Relaxed structures: C2/m HgCdO2(11-1) on Fm-3m BaO(100)

4 cells of HgCdO2(11-1) on 6 of BaO(100), with [101] along [011]; the film is strained by +3.5% and −4.3% in the plane and +1.3% along its normal. The learned potential PET-MAD placed the film on the substrate, for up to three pairs of terminations. DFT then relaxed up to 6 Å on each side of the interface, with the rest of the substrate held and the rest of the film rigid, and the same atoms of each slab alone.

The interface (42 Ba, 32 Cd, 32 Hg and 106 O atoms), relaxed in r2SCAN+rVV10:
212
Lattice="7.8013 0 0 0 11.702 0 0 0 53.76" pbc="T T F"
Ba -0.001 3.9 6.763
Ba 3.9 3.9 6.763
Ba -0.001 7.8 6.763
Ba 3.9 7.8 6.763
Ba -0.001 11.701 6.763
Ba 3.9 11.701 6.763
O 1.946 1.942 6.902
O 5.846 1.942 6.902
O 1.946 5.843 6.902
O 5.846 5.843 6.902
O 1.946 9.743 6.902
O 5.846 9.743 6.902
O 3.893 0.004 9.435
O 7.794 0.004 9.435
O 3.893 3.905 9.435
O 7.794 3.905 9.435
O 3.893 7.806 9.435
O 7.794 7.806 9.435
Ba 1.953 1.954 9.493
Ba 5.854 1.954 9.493
Ba 1.953 5.855 9.493
Ba 5.854 5.855 9.493
Ba 1.953 9.755 9.493
Ba 5.854 9.755 9.493
Ba 0 0 12.274
Ba 3.901 0 12.274
O 1.95 1.95 12.274
O 5.851 1.95 12.274
Ba 0 3.901 12.274
Ba 3.901 3.901 12.274
O 1.95 5.851 12.274
O 5.851 5.851 12.274
Ba 0 7.801 12.274
Ba 3.901 7.801 12.274
O 1.95 9.752 12.274
O 5.851 9.752 12.274
O 0 0 15.032
O 3.901 0 15.032
Ba 1.95 1.95 15.032
Ba 5.851 1.95 15.032
O 0 3.901 15.032
O 3.901 3.901 15.032
Ba 1.95 5.851 15.032
Ba 5.851 5.851 15.032
O 0 7.801 15.032
O 3.901 7.801 15.032
Ba 1.95 9.752 15.032
Ba 5.851 9.752 15.032
Ba 0 0 17.79
Ba 3.901 0 17.79
O 1.95 1.95 17.79
O 5.851 1.95 17.79
Ba 0 3.901 17.79
Ba 3.901 3.901 17.79
O 1.95 5.851 17.79
O 5.851 5.851 17.79
Ba 0 7.801 17.79
Ba 3.901 7.801 17.79
O 1.95 9.752 17.79
O 5.851 9.752 17.79
Ba 5.864 5.855 20.529
O 3.928 7.796 20.549
Ba 1.958 9.74 20.53
O 3.892 0.032 20.647
Ba 5.861 1.936 20.618
Ba 1.972 1.951 20.587
O 0.06 3.831 20.64
Ba 1.959 5.864 20.59
O 7.788 7.798 20.614
Ba 5.848 9.752 20.59
O 0.037 0.054 20.656
O 3.875 3.879 20.681
O 5.941 5.872 23.043
O 1.952 9.664 23.032
O 5.725 1.852 23.246
O 1.971 5.841 23.221
O 5.916 9.791 23.213
Ba 3.991 3.971 23.332
Ba 3.896 7.805 23.334
Ba 7.796 7.798 23.295
Ba 0.045 11.654 23.348
Ba 0.022 3.934 23.36
Ba 3.882 11.651 23.367
O 2.046 1.99 23.687
O 7.456 2.613 25.76
O 1.493 11.173 25.918
Hg 5.671 1.744 26.01
Cd 1.799 1.77 25.963
O 3.549 8.258 26.02
O 5.423 5.351 26.16
Hg 1.777 7.498 26.473
Hg 7.579 10.42 26.544
O 3.922 0.906 26.566
Cd 3.565 10.411 26.576
Cd 7.483 4.587 26.709
Hg 3.649 4.666 26.679
Cd 5.582 7.498 26.668
O 7.77 6.823 26.942
O 1.857 3.912 26.992
O 5.795 9.702 27.045
O 1.452 1.439 28.536
O 3.383 10.288 28.801
O 7.268 4.393 28.913
O 5.337 7.336 28.9
Cd 3.557 0.808 29.164
Hg 7.489 0.8 29.165
Cd 1.594 3.615 29.26
Cd 7.492 6.645 29.305
Hg 1.615 9.596 29.342
Cd 5.533 9.61 29.311
Hg 5.495 3.667 29.365
Hg 3.565 6.621 29.386
O 5.713 0.167 29.812
O 3.717 2.962 29.831
O 1.792 5.896 29.844
O 7.66 8.87 29.858
O 3.152 0.574 31.505
O 1.202 3.499 31.505
O 7.053 6.425 31.505
O 5.103 9.35 31.505
Cd 3.401 2.706 32.118
Hg 7.304 2.704 32.118
Cd 1.451 5.632 32.118
Hg 5.354 5.629 32.118
Hg 3.404 8.555 32.118
Cd 7.302 8.557 32.118
Hg 1.454 11.48 32.118
Cd 5.352 11.482 32.118
O 5.602 1.914 32.73
O 3.652 4.839 32.73
O 1.702 7.765 32.73
O 7.553 10.69 32.73
O 3.029 2.511 34.374
O 1.079 5.436 34.374
O 6.93 8.362 34.374
O 4.98 11.287 34.374
Hg 1.331 1.715 34.987
Cd 5.229 1.718 34.987
Cd 3.278 4.643 34.987
Hg 7.181 4.641 34.987
Cd 1.328 7.569 34.987
Hg 5.231 7.566 34.987
Hg 3.281 10.492 34.987
Cd 7.179 10.494 34.987
O 7.429 0.925 35.599
O 5.479 3.851 35.599
O 3.529 6.776 35.599
O 1.578 9.702 35.599
O 4.857 1.522 37.242
O 2.906 4.448 37.242
O 0.956 7.373 37.242
O 6.807 10.299 37.242
Hg 3.158 0.727 37.856
Cd 7.056 0.729 37.856
Hg 1.207 3.652 37.856
Cd 5.106 3.655 37.856
Cd 3.155 6.58 37.856
Hg 7.058 6.578 37.856
Cd 1.205 9.506 37.856
Hg 5.108 9.503 37.856
O 7.306 2.862 38.468
O 5.356 5.788 38.468
O 3.406 8.713 38.468
O 1.455 11.639 38.468
O 6.684 0.534 40.111
O 4.734 3.459 40.111
O 2.783 6.385 40.111
O 0.833 9.31 40.111
Hg 3.035 2.664 40.725
Cd 6.933 2.666 40.725
Hg 1.084 5.589 40.725
Cd 4.982 5.592 40.725
Cd 3.032 8.517 40.725
Hg 6.935 8.515 40.725
Cd 1.082 11.443 40.725
Hg 4.985 11.44 40.725
O 1.332 1.874 41.336
O 7.183 4.8 41.336
O 5.233 7.725 41.336
O 3.283 10.65 41.336
O 6.607 2.377 43.005
O 4.657 5.303 43.005
O 2.706 8.228 43.005
O 0.756 11.154 43.005
Hg 4.843 1.677 43.513
Hg 2.893 4.603 43.513
Hg 0.942 7.528 43.513
Hg 6.793 10.454 43.513
Cd 0.931 1.673 43.59
Cd 6.782 4.598 43.59
Cd 4.832 7.524 43.59
Cd 2.882 10.45 43.59
O 3.078 0.983 44.026
O 1.128 3.909 44.026
O 6.979 6.834 44.026
O 5.028 9.76 44.026
O 0.662 1.522 45.931
O 6.513 4.448 45.931
O 4.563 7.373 45.931
O 2.612 10.299 45.931
Cd 2.878 0.824 46.287
Cd 0.927 3.749 46.287
Cd 6.778 6.675 46.287
Cd 4.828 9.6 46.287
Hg 6.682 0.788 46.402
Hg 4.732 3.714 46.402
Hg 2.781 6.639 46.402
Hg 0.831 9.565 46.402
O 4.918 0.031 46.826
O 2.968 2.956 46.826
O 1.018 5.882 46.826
O 6.869 8.807 46.826

The strained slab of C2/m HgCdO2(11-1) alone (32 Cd, 32 Hg and 64 O atoms), relaxed in r2SCAN+rVV10:
128
Lattice="7.8013 0 0 0 11.702 0 0 0 34.56" pbc="T T F"
O 7.444 2.435 6.87
O 5.494 5.361 6.87
O 3.543 8.286 6.87
O 1.593 11.212 6.87
Hg 5.681 1.684 7.315
Hg 3.731 4.609 7.314
Hg 1.781 7.535 7.315
Hg 7.632 10.46 7.314
Cd 1.682 1.645 7.415
Cd 7.533 4.57 7.415
Cd 5.582 7.496 7.415
Cd 3.632 10.421 7.415
O 3.895 0.947 7.777
O 1.944 3.873 7.777
O 7.795 6.798 7.777
O 5.845 9.724 7.777
O 1.481 1.482 9.673
O 7.332 4.407 9.673
O 5.382 7.333 9.673
O 3.432 10.258 9.673
Cd 3.622 0.793 10.122
Cd 1.671 3.719 10.122
Cd 7.522 6.644 10.122
Cd 5.572 9.57 10.122
Hg 7.512 0.79 10.191
Hg 5.561 3.716 10.191
Hg 3.611 6.641 10.191
Hg 1.661 9.567 10.191
O 5.74 0.093 10.701
O 3.79 3.019 10.701
O 1.839 5.944 10.701
O 7.69 8.87 10.701
O 3.215 0.588 12.369
O 1.265 3.514 12.369
O 7.116 6.439 12.369
O 5.165 9.365 12.369
Cd 3.464 2.721 12.983
Hg 7.367 2.719 12.983
Cd 1.513 5.646 12.983
Hg 5.417 5.644 12.983
Hg 3.466 8.569 12.983
Cd 7.364 8.572 12.983
Hg 1.516 11.495 12.983
Cd 5.414 11.497 12.983
O 5.665 1.929 13.595
O 3.714 4.854 13.595
O 1.764 7.78 13.595
O 7.615 10.705 13.595
O 3.092 2.525 15.238
O 1.142 5.451 15.238
O 6.993 8.376 15.238
O 5.042 11.302 15.238
Hg 1.393 1.73 15.852
Cd 5.291 1.732 15.852
Cd 3.341 4.658 15.852
Hg 7.244 4.655 15.852
Cd 1.39 7.583 15.852
Hg 5.294 7.581 15.852
Hg 3.343 10.507 15.852
Cd 7.241 10.509 15.852
O 7.492 0.94 16.463
O 5.542 3.866 16.463
O 3.591 6.791 16.463
O 1.641 9.717 16.463
O 4.919 1.537 18.107
O 2.969 4.462 18.107
O 1.018 7.388 18.107
O 6.87 10.313 18.107
Hg 3.22 0.742 18.72
Cd 7.118 0.744 18.72
Hg 1.27 3.667 18.72
Cd 5.168 3.669 18.72
Cd 3.218 6.595 18.72
Hg 7.121 6.593 18.72
Cd 1.267 9.52 18.72
Hg 5.171 9.518 18.72
O 7.369 2.877 19.332
O 5.418 5.803 19.332
O 3.468 8.728 19.332
O 1.518 11.654 19.332
O 6.747 0.548 20.976
O 4.796 3.474 20.976
O 2.846 6.399 20.976
O 0.895 9.325 20.976
Hg 3.097 2.679 21.589
Cd 6.995 2.681 21.589
Hg 1.147 5.604 21.589
Cd 5.045 5.606 21.589
Cd 3.095 8.532 21.589
Hg 6.998 8.53 21.589
Cd 1.144 11.457 21.589
Hg 5.048 11.455 21.589
O 1.395 1.889 22.201
O 7.246 4.814 22.201
O 5.295 7.74 22.201
O 3.345 10.665 22.201
O 6.67 2.392 23.87
O 4.719 5.318 23.87
O 2.769 8.243 23.87
O 0.819 11.169 23.87
Hg 4.905 1.692 24.377
Hg 2.955 4.618 24.377
Hg 1.005 7.543 24.377
Hg 6.856 10.469 24.377
Cd 0.994 1.688 24.455
Cd 6.845 4.613 24.455
Cd 4.895 7.539 24.455
Cd 2.944 10.464 24.455
O 3.141 0.998 24.89
O 1.19 3.923 24.89
O 7.041 6.849 24.89
O 5.091 9.774 24.89
O 0.725 1.537 26.795
O 6.576 4.462 26.795
O 4.625 7.388 26.795
O 2.675 10.313 26.795
Cd 2.94 0.839 27.151
Cd 0.99 3.764 27.151
Cd 6.841 6.689 27.151
Cd 4.891 9.615 27.151
Hg 6.745 0.803 27.266
Hg 4.794 3.729 27.266
Hg 2.844 6.654 27.266
Hg 0.894 9.58 27.266
O 4.981 0.046 27.69
O 3.03 2.971 27.69
O 1.08 5.897 27.69
O 6.931 8.822 27.69
